Relaxed structures: Fm-3m VH2(111) on R-3c Ti2O3(0001)

3 cells of VH2(111) on 1 of Ti2O3(0001), with [11-2] along [1-210]; the film is strained by −0.6% and −0.6% in the plane and +0.3% along its normal. The learned potential PET-MAD placed the film on the substrate, for up to three pairs of terminations. DFT then relaxed up to 6 Å on each side of the interface, with the rest of the substrate held and the rest of the film rigid, and the same atoms of each slab alone.

The interface (24 H, 18 O, 12 Ti and 12 V atoms), relaxed in r2SCAN+rVV10:
66
Lattice="5.09 0 0 -2.545 4.4081 0 0 0 35.84" pbc="T T F"
Ti 2.548 1.467 6.862
O -0.803 1.516 7.362
O 1.632 2.947 7.353
O -0.827 4.346 7.356
Ti 2.546 4.401 8.399
Ti 0.001 2.942 8.54
O 0.798 1.437 9.631
O -1.696 2.998 9.636
O 0.9 4.373 9.638
Ti 2.545 1.466 10.655
Ti 2.545 4.406 10.925
O 1.744 0.083 11.943
O 4.146 1.469 11.943
O 1.744 2.856 11.943
Ti 0 2.939 12.935
Ti 2.545 1.469 13.246
O 0.801 1.552 14.238
O -1.601 2.939 14.238
O 0.801 4.326 14.238
Ti 0 0.001 15.24
Ti 0 2.937 15.507
O -0.903 4.398 16.549
O -0.814 1.426 16.553
O 1.717 2.992 16.55
Ti 2.542 1.47 17.607
Ti 0.003 0.001 17.778
O 3.436 0.182 18.86
O 0.986 1.343 18.865
O 3.215 2.886 18.861
Ti 0 2.939 19.121
H -0.815 1.501 20.535
H 1.658 2.948 20.537
H -0.831 4.368 20.536
V 3.407 0.024 21.108
V 0.868 1.452 21.108
V 3.375 2.934 21.105
H 0.005 0.001 21.7
H 2.549 1.47 21.687
H 0.005 2.94 21.746
H 3.401 0.004 22.908
H 0.856 1.465 22.907
H 3.392 2.939 22.906
V 0.005 0.001 23.514
V 2.55 1.469 23.503
V 0.003 2.937 23.483
H -0.844 1.47 24.117
H 1.7 2.938 24.116
H -0.842 4.408 24.116
H 0.006 0.001 25.322
H 2.551 1.47 25.322
H 0.006 2.94 25.322
V 1.702 0.002 25.923
V -0.843 1.472 25.923
V 1.702 2.941 25.923
H 3.4 0 26.539
H 0.855 1.47 26.539
H -1.691 2.939 26.539
H -0.845 1.464 27.743
H 1.7 2.933 27.743
H -0.845 4.402 27.743
V 0.854 1.464 28.279
V -1.691 2.934 28.279
V 0.854 4.403 28.279
H 2.552 1.463 29.058
H 0.007 2.932 29.058
H -2.538 4.401 29.058

The strained slab of Fm-3m VH2(111) alone (24 H and 12 V atoms), relaxed in r2SCAN+rVV10:
36
Lattice="5.09 0 0 -2.545 4.4081 0 0 0 22.4" pbc="T T F"
H 1.707 0.003 6.79
H -0.838 1.473 6.79
H 1.707 2.942 6.79
V 3.404 0.004 7.623
V 0.859 1.474 7.623
V -1.686 2.943 7.623
H 0.011 0.004 8.165
H 2.555 1.474 8.165
H 0.011 2.943 8.165
H 3.403 0.004 9.376
H 0.858 1.474 9.376
H -1.687 2.943 9.376
V 0.009 0.004 9.991
V 2.554 1.474 9.991
V 0.009 2.943 9.991
H 1.706 0.005 10.596
H -0.839 1.474 10.596
H 1.706 2.944 10.596
H 0.01 0.005 11.805
H 2.555 1.475 11.805
H 0.01 2.944 11.805
V 1.706 0.007 12.405
V -0.839 1.476 12.405
V 1.706 2.945 12.405
H 3.404 0.004 13.021
H 0.859 1.474 13.021
H -1.686 2.943 13.021
H -0.84 1.468 14.225
H 1.705 2.937 14.225
H -0.84 4.407 14.225
V 0.858 1.469 14.761
V -1.687 2.938 14.761
V 0.858 4.407 14.761
H 2.556 1.467 15.54
H 0.011 2.936 15.54
H -2.534 4.406 15.54
